Relaxed point defects in Th2Se3Te3 (Pm)

Each is one defect in a periodic cell, named by the atoms that it adds and removes. Nearby atoms may have rearranged, and its site needn't be the most stable one. Unless it was free, the lattice is the bulk crystal's, which may come from another functional.

Te in place of one Se atom (Se35Te37Th24, charge -1, atomic moments summing to 0.7 μB), relaxed in r2SCAN+rVV10:
96
Lattice="7.2662 -8.6321 -10.0937 7.2662 8.6321 -10.0937 10.2514 -8.6321 10.1001" pbc="T T T"
Te 13.569 -0.003 -18.732
Th 12.383 2.194 -16.657
Th 12.359 -2.149 -16.636
Se 15.288 -2.164 -15.67
Se 12.407 -4.313 -14.6
Se 18.252 -4.325 -14.588
Se 12.407 0.003 -14.603
Th 15.306 -4.314 -13.628
Th 15.308 -0.002 -13.633
Te 10.962 -6.471 -11.826
Te 16.803 -6.465 -11.813
Te 10.966 -2.168 -11.821
Te 16.807 -2.16 -11.823
Te 10.97 2.157 -11.833
Te 13.978 -6.461 -11.573
Te 19.819 -6.474 -11.574
Te 13.983 -2.16 -11.57
Te 18.11 -8.633 -8.558
Te 6.386 0.012 -8.578
Te 12.214 0.009 -8.581
Te 6.381 4.327 -8.561
Te 12.31 -8.633 -8.525
Te 12.434 -4.304 -8.465
Te 18.132 -4.312 -8.509
Te 6.649 -4.317 -8.43
Te 9.512 -8.642 -8.349
Se 15.515 -8.633 -8.166
Se 15.512 -4.313 -8.208
Se 9.645 0.014 -8.161
Se 21.26 -8.623 -8.09
Se 9.475 -4.305 -8.127
Se 15.495 0.004 -8.149
Se 9.655 4.308 -8.12
Th 16.788 -6.456 -6.566
Th 10.94 -6.392 -6.604
Th 5.13 -2.186 -6.566
Th 10.921 -2.204 -6.619
Th 16.783 -2.172 -6.562
Th 10.959 -10.793 -6.521
Th 16.787 -10.782 -6.546
Th 10.944 2.141 -6.535
Th 5.106 2.154 -6.544
Se 13.874 -10.795 -5.577
Se 19.703 -10.797 -5.573
Se 13.877 -6.474 -5.578
Se 19.706 -6.476 -5.561
Se 13.87 -2.149 -5.581
Se 8.028 2.163 -5.578
Se 13.87 2.162 -5.582
Se 8.019 -6.485 -5.549
Se 8.025 -2.133 -5.55
Se 16.822 -12.945 -4.506
Se 10.976 -8.6 -4.535
Se 16.82 -8.627 -4.51
Se 5.144 -4.313 -4.484
Se 10.976 -4.298 -4.499
Se 16.816 -4.314 -4.507
Se 5.143 0.002 -4.509
Se 10.98 -0.024 -4.522
Se 16.821 -0.001 -4.51
Th 13.877 -4.311 -3.557
Th 13.882 -12.95 -3.533
Th 19.721 -12.948 -3.534
Th 13.874 -8.627 -3.546
Th 19.721 -8.635 -3.533
Th 8.042 -4.312 -3.54
Th 19.724 -4.316 -3.547
Th 8.044 0.009 -3.531
Th 13.874 0 -3.549
Te 15.375 -15.103 -1.732
Te 15.377 -10.789 -1.732
Te 9.544 -6.474 -1.735
Te 15.381 -6.467 -1.743
Te 3.699 -2.155 -1.739
Te 9.54 -2.153 -1.728
Te 15.375 -2.161 -1.748
Te 18.387 -15.096 -1.498
Te 12.554 -10.789 -1.482
Te 18.395 -10.796 -1.475
Te 6.722 -6.471 -1.467
Te 12.559 -6.467 -1.477
Te 18.398 -6.468 -1.472
Te 6.717 -2.154 -1.47
Te 12.555 -2.155 -1.478
Te 18.388 -2.163 -1.494
Te 10.797 -8.628 1.525
Te 4.95 -4.319 1.537
Te 10.79 -4.314 1.526
Se 14.151 -12.946 1.955
Se 14.072 -8.635 1.957
Se 8.225 -4.315 1.955
Se 14.065 -4.315 1.957
Th 9.517 -6.478 3.551
Se 12.444 -10.786 4.52
Se 12.441 -6.467 4.51
Th 12.458 -8.63 6.547
